Relaxed crystal structures

Hg3SbF6 (P-3m1), relaxed in r2SCAN+rVV10:
{"group": "P-3m1", "cell": {"a": 5.643, "c": 7.034}, "sites": [["Sb", "1a", 0, 0, 0], ["F", "6i", 0.1575, -0.1575, 0.1572], ["Hg", "3f", 0.5, 0, 0.5]]}

Hg3SbF6 (P-3m1), relaxed in r2SCAN+rVV10:
{"group": "P-3m1", "cell": {"a": 5.248, "c": 7.42}, "sites": [["Sb", "1a", 0, 0, 0], ["F", "6i", 0.1662, -0.1662, 0.1528], ["Hg", "1b", 0, 0, 0.5], ["Hg", "2d", "1/3", "2/3", 0.4937]]}

Y2SbI2 (P-3m1), relaxed in r2SCAN+rVV10:
{"group": "P-3m1", "cell": {"a": 4.313, "c": 10.685}, "sites": [["Sb", "1a", 0, 0, 0], ["Y", "2d", "1/3", "2/3", 0.1578], ["I", "2d", "1/3", "2/3", 0.6608]]}

Lu2SbCl2 (P-3m1), relaxed in r2SCAN+rVV10:
{"group": "P-3m1", "cell": {"a": 4.043, "c": 9.227}, "sites": [["Sb", "1a", 0, 0, 0], ["Lu", "2d", "1/3", "2/3", 0.187], ["Cl", "2d", "1/3", "2/3", 0.6512]]}

Lu2SbI2 (P-3m1), relaxed in r2SCAN+rVV10:
{"group": "P-3m1", "cell": {"a": 4.222, "c": 10.52}, "sites": [["Sb", "1a", 0, 0, 0], ["Lu", "2d", "1/3", "2/3", 0.1552], ["I", "2d", "1/3", "2/3", 0.6642]]}

Ta2SbS4 (P-3m1), relaxed in r2SCAN+rVV10:
{"group": "P-3m1", "cell": {"a": 3.332, "c": 14.995}, "sites": [["Sb", "1a", 0, 0, 0], ["S", "2c", 0, 0, 0.1821], ["Ta", "2d", "1/3", "2/3", 0.2858], ["S", "2c", 0, 0, 0.3877]]}

Y2SbO2 (P-3m1), relaxed in r2SCAN+rVV10:
{"group": "P-3m1", "cell": {"a": 3.768, "c": 7.658}, "sites": [["Sb", "1a", 0, 0, 0], ["Y", "2d", "1/3", "2/3", 0.3122], ["O", "2d", "1/3", "2/3", 0.6135]]}

Hf2SbN2 (P-3m1), relaxed in r2SCAN:
{"group": "P-3m1", "cell": {"a": 3.581, "c": 7.399}, "sites": [["Sb", "1a", 0, 0, 0], ["Hf", "2d", "1/3", "2/3", 0.3236], ["N", "2d", "1/3", "2/3", 0.6208]]}

Na3SbF2 (P-3m1), relaxed in r2SCAN:
{"group": "P-3m1", "cell": {"a": 3.352, "c": 10.317}, "sites": [["Sb", "1a", 0, 0, 0], ["Na", "2d", "1/3", "2/3", 0.2473], ["F", "2d", "1/3", "2/3", 0.6254], ["Na", "1b", 0, 0, 0.5]]}

Na3Y2SbO4 (P-3m1), relaxed in r2SCAN:
{"group": "P-3m1", "cell": {"a": 3.408, "c": 16.219}, "sites": [["Sb", "1a", 0, 0, 0], ["Na", "2d", "1/3", "2/3", 0.1584], ["O", "2c", 0, 0, 0.2587], ["Y", "2d", "1/3", "2/3", 0.6693], ["O", "2d", "1/3", "2/3", 0.4027], ["Na", "1b", 0, 0, 0.5]]}

Na5SbF4 (P-3m1), relaxed in r2SCAN+rVV10:
{"group": "P-3m1", "cell": {"a": 3.299, "c": 15.628}, "sites": [["Sb", "1a", 0, 0, 0], ["Na", "2d", "1/3", "2/3", 0.1644], ["F", "2c", 0, 0, 0.2508], ["Na", "2d", "1/3", "2/3", 0.6661], ["F", "2d", "1/3", "2/3", 0.417], ["Na", "1b", 0, 0, 0.5]]}
